Relaxed crystal structures

Ba2LaInO5 (Ima2), relaxed in r2SCAN:
{"group": "Ima2", "cell": {"a": 16.572, "b": 6.547, "c": 6.354}, "sites": [["Ba", "8c", 0.1198, 0.0023, 0], ["La", "4a", 0, 0, 0.4885], ["In", "4b", 0.25, 0.5517, -0.0008], ["O", "4b", 0.25, 0.6786, 0.3074], ["O", "8c", 0.0313, 0.7393, 0.2483], ["O", "8c", 0.1457, 0.1005, 0.4402]]}

Ra2YInO5 (Ima2), relaxed in r2SCAN:
{"group": "Ima2", "cell": {"a": 16.696, "b": 6.426, "c": 6.269}, "sites": [["Ra", "8c", 0.1129, 0.0118, 0], ["Y", "4a", 0, 0, 0.4959], ["In", "4b", 0.25, 0.5616, 0.0141], ["O", "4b", 0.25, 0.6678, 0.3292], ["O", "8c", 0.0105, 0.7453, 0.2499], ["O", "8c", 0.1388, 0.0626, 0.4764]]}

Ra2BiInO5 (Cc), relaxed in r2SCAN:
{"group": "Cc", "cell": {"a": 17.782, "b": 6.812, "c": 6.278, "beta": 110.94}, "sites": [["Ra", "4a", 0, 0.222, 0], ["Ra", "4a", 0.2286, 0.271, 0.2221], ["Bi", "4a", 0.1166, 0.2504, 0.6079], ["In", "4a", 0.3636, 0.1777, 0.8778], ["O", "4a", 0.1032, 0.4503, 0.8539], ["O", "4a", 0.1322, -0.0226, 0.3535], ["O", "4a", 0.2566, 0.3232, 0.7303], ["O", "4a", 0.3648, 0.0829, 0.1991], ["O", "4a", 0.4664, 0.3319, 0.9276]]}

Cs2InPaO5 (Imma), relaxed in r2SCAN:
{"group": "Imma", "cell": {"a": 6.431, "b": 16.442, "c": 6.476}, "sites": [["Cs", "8h", 0, 0.1287, 0.5087], ["In", "4e", 0, 0.25, 0.0676], ["Pa", "4a", 0, 0, 0], ["O", "4c", 0.25, 0.25, 0.25], ["O", "8g", 0.25, 0.0056, 0.25], ["O", "8h", 0, 0.1297, 0.9675]]}

Rb2InPaO5 (Ima2), relaxed in r2SCAN:
{"group": "Ima2", "cell": {"a": 16.251, "b": 6.365, "c": 6.299}, "sites": [["Rb", "8c", 0.123, 0.01, 0], ["Pa", "4a", 0, 0, 0.4927], ["In", "4b", 0.25, 0.5692, 0.0021], ["O", "4b", 0.25, 0.6907, 0.2957], ["O", "8c", 0.0084, 0.7475, 0.2434], ["O", "8c", 0.1312, 0.0461, 0.4829]]}

Ra2YInO5 (Ima2), relaxed in PBEsol:
{"group": "Ima2", "cell": {"a": 16.577, "b": 6.388, "c": 6.219}, "sites": [["Ra", "8c", 0.112, 0.0135, 0], ["Y", "4a", 0, 0, 0.4955], ["In", "4b", 0.25, 0.5631, 0.0149], ["O", "4b", 0.25, 0.6584, 0.3374], ["O", "8c", 0.0105, 0.7444, 0.2505], ["O", "8c", 0.1384, 0.0631, 0.4725]]}

Ra2YInO5 (P21/m), relaxed in r2SCAN:
{"group": "P2_1/m", "cell": {"a": 7.735, "b": 6.3, "c": 7.603, "beta": 114.87}, "sites": [["Ra", "2e", 0.3554, 0.75, 0.1289], ["Ra", "2e", 0.8885, 0.75, 0.6352], ["Y", "2e", 0.1245, 0.25, 0.8879], ["In", "2e", 0.349, 0.75, 0.659], ["O", "2a", 0, 0, 0], ["O", "4f", 0.2564, 0.0042, 0.7672], ["O", "2e", 0.3626, 0.25, 0.2087], ["O", "2e", 0.8265, 0.25, 0.629]]}

Ra2YInO5 (P4/nmm), relaxed in r2SCAN:
{"group": "P4/nmm", "origin": 2, "cell": {"a": 6.137, "c": 8.538}, "sites": [["Ra", "2a", 0.75, 0.25, 0], ["Ra", "2b", 0.75, 0.25, 0.5], ["Y", "2c", 0.25, 0.25, 0.2426], ["In", "2c", 0.25, 0.25, 0.7539], ["O", "2c", 0.25, 0.25, 0.9983], ["O", "8j", 0.5041, 0.5041, 0.2808]]}
